Relaxed structures from a DFT study of NCHO adsorbed on Cu(111)

They can include metastable forms and reference structures, such as a clean host or a free molecule. Learned potentials proposed many of the starting structures, and made any amorphous part.

A slab (CCu64HNO), relaxed in rev-vdW-DF2 with the first 32 atoms held:
68
Lattice="10.2041 0 0 -5.102 8.837 0 0 0 22.5" pbc="T T F"
Cu 1.276 0.736 6
Cu 3.826 0.736 6
Cu 6.378 0.736 6
Cu 8.929 0.736 6
Cu 0 2.946 6
Cu 2.551 2.946 6
Cu 5.102 2.946 6
Cu 7.653 2.946 6
Cu -1.276 5.155 6
Cu 1.275 5.155 6
Cu 3.826 5.155 6
Cu 6.378 5.155 6
Cu -2.551 7.364 6
Cu 0 7.364 6
Cu 2.551 7.364 6
Cu 5.102 7.364 6
Cu 0 0 8.083
Cu 2.551 0 8.083
Cu 5.102 0 8.083
Cu 7.653 0 8.083
Cu -1.276 2.209 8.083
Cu 1.275 2.209 8.083
Cu 3.826 2.209 8.083
Cu 6.378 2.209 8.083
Cu -2.551 4.418 8.083
Cu 0 4.418 8.083
Cu 2.551 4.418 8.083
Cu 5.102 4.418 8.083
Cu -3.827 6.628 8.083
Cu -1.276 6.628 8.083
Cu 1.276 6.628 8.083
Cu 3.826 6.628 8.083
Cu -0.019 1.481 10.134
Cu 2.52 1.492 10.142
Cu 5.078 1.485 10.145
Cu 7.638 1.482 10.124
Cu -1.306 3.696 10.142
Cu 6.355 3.697 10.145
Cu 5.07 5.909 10.142
Cu 1.248 8.12 10.142
Cu 3.81 8.113 10.134
Cu 1.245 3.724 10.189
Cu 3.798 3.699 10.151
Cu -2.578 5.922 10.151
Cu -0.016 5.901 10.155
Cu 2.499 5.896 10.189
Cu -3.817 8.095 10.21
Cu -1.316 8.109 10.151
Cu 1.243 0.758 12.217
Cu 3.791 0.799 12.177
Cu 6.363 0.778 12.183
Cu 8.901 0.752 12.206
Cu -0.034 2.924 12.189
Cu 7.61 2.938 12.183
Cu 2.522 2.961 12.214
Cu 5.07 2.965 12.214
Cu -1.34 5.091 12.15
Cu 3.799 5.173 12.214
Cu 6.305 5.154 12.177
Cu 2.554 7.405 12.189
Cu 5.067 7.382 12.217
Cu 0.023 7.453 12.15
Cu 1.262 5.163 12.394
Cu -2.617 7.403 12.436
N -1.17 6.566 13.448
O 0.675 5.506 14.369
C -0.421 6.14 14.472
H -0.778 6.352 15.499

A slab (CCu64HNO), relaxed in rev-vdW-DF2 with the first 32 atoms held:
68
Lattice="10.2041 0 0 -5.102 8.837 0 0 0 22.5" pbc="T T F"
Cu 1.276 0.736 6
Cu 3.826 0.736 6
Cu 6.378 0.736 6
Cu 8.929 0.736 6
Cu 0 2.946 6
Cu 2.551 2.946 6
Cu 5.102 2.946 6
Cu 7.653 2.946 6
Cu -1.276 5.155 6
Cu 1.275 5.155 6
Cu 3.826 5.155 6
Cu 6.378 5.155 6
Cu -2.551 7.364 6
Cu 0 7.364 6
Cu 2.551 7.364 6
Cu 5.102 7.364 6
Cu 0 0 8.083
Cu 2.551 0 8.083
Cu 5.102 0 8.083
Cu 7.653 0 8.083
Cu -1.276 2.209 8.083
Cu 1.275 2.209 8.083
Cu 3.826 2.209 8.083
Cu 6.378 2.209 8.083
Cu -2.551 4.418 8.083
Cu 0 4.418 8.083
Cu 2.551 4.418 8.083
Cu 5.102 4.418 8.083
Cu -3.827 6.628 8.083
Cu -1.276 6.628 8.083
Cu 1.276 6.628 8.083
Cu 3.826 6.628 8.083
Cu -0.024 1.479 10.14
Cu 2.525 1.484 10.148
Cu 5.072 1.481 10.143
Cu 1.251 3.695 10.143
Cu 3.8 3.693 10.145
Cu -2.578 5.914 10.13
Cu -0.023 5.907 10.134
Cu 2.525 5.918 10.129
Cu 5.076 5.904 10.134
Cu 1.249 8.125 10.132
Cu 3.799 8.126 10.135
Cu 7.624 1.526 10.194
Cu -1.313 3.692 10.168
Cu 6.361 3.688 10.17
Cu -3.828 8.094 10.193
Cu -1.324 8.099 10.193
Cu -1.241 5.2 12.149
Cu 1.248 0.751 12.214
Cu 3.785 0.753 12.213
Cu 6.336 0.756 12.202
Cu 8.902 0.757 12.205
Cu -0.004 2.948 12.186
Cu 5.036 2.942 12.188
Cu 2.515 2.962 12.214
Cu 1.264 5.173 12.184
Cu 3.77 5.174 12.181
Cu 6.268 5.182 12.158
Cu 0.012 7.415 12.19
Cu 2.516 7.39 12.202
Cu 5.022 7.411 12.189
Cu 7.616 2.939 12.404
Cu -2.576 7.417 12.452
N -2.593 5.745 13.484
O 7.636 3.599 14.361
C -2.56 4.867 14.488
H -2.523 5.261 15.522

A slab (CCu64HNO), relaxed in rev-vdW-DF2 with the first 32 atoms held:
68
Lattice="10.2041 0 0 -5.102 8.837 0 0 0 22.5" pbc="T T F"
Cu 1.276 0.736 6
Cu 3.826 0.736 6
Cu 6.378 0.736 6
Cu 8.929 0.736 6
Cu 0 2.946 6
Cu 2.551 2.946 6
Cu 5.102 2.946 6
Cu 7.653 2.946 6
Cu -1.276 5.155 6
Cu 1.275 5.155 6
Cu 3.826 5.155 6
Cu 6.378 5.155 6
Cu -2.551 7.364 6
Cu 0 7.364 6
Cu 2.551 7.364 6
Cu 5.102 7.364 6
Cu 0 0 8.083
Cu 2.551 0 8.083
Cu 5.102 0 8.083
Cu 7.653 0 8.083
Cu -1.276 2.209 8.083
Cu 1.275 2.209 8.083
Cu 3.826 2.209 8.083
Cu 6.378 2.209 8.083
Cu -2.551 4.418 8.083
Cu 0 4.418 8.083
Cu 2.551 4.418 8.083
Cu 5.102 4.418 8.083
Cu -3.827 6.628 8.083
Cu -1.276 6.628 8.083
Cu 1.276 6.628 8.083
Cu 3.826 6.628 8.083
Cu -0.024 1.487 10.147
Cu 5.072 1.488 10.145
Cu 7.627 1.488 10.149
Cu -1.297 3.698 10.145
Cu 6.348 3.702 10.144
Cu -2.577 5.912 10.135
Cu -3.848 8.115 10.133
Cu -1.306 8.115 10.134
Cu 1.252 8.112 10.147
Cu 3.802 8.111 10.15
Cu 2.519 1.509 10.177
Cu 1.259 3.699 10.161
Cu 3.792 3.7 10.156
Cu -0.004 5.893 10.177
Cu 2.524 5.898 10.161
Cu 5.061 5.905 10.169
Cu 1.231 0.731 12.2
Cu 3.8 0.736 12.197
Cu 6.342 0.755 12.214
Cu 8.892 0.758 12.214
Cu -0.066 2.941 12.19
Cu 5.097 2.949 12.183
Cu 7.619 2.967 12.213
Cu -1.331 5.179 12.202
Cu 6.366 5.178 12.197
Cu -2.584 7.384 12.209
Cu -0.048 7.397 12.202
Cu 2.521 7.421 12.193
Cu 5.087 7.408 12.202
Cu 2.495 2.877 12.295
Cu 1.174 5.2 12.296
Cu 3.861 5.235 12.262
N 2.545 4.431 13.419
C 2.602 4.574 14.793
H 1.89 3.921 15.349
O 3.358 5.339 15.373
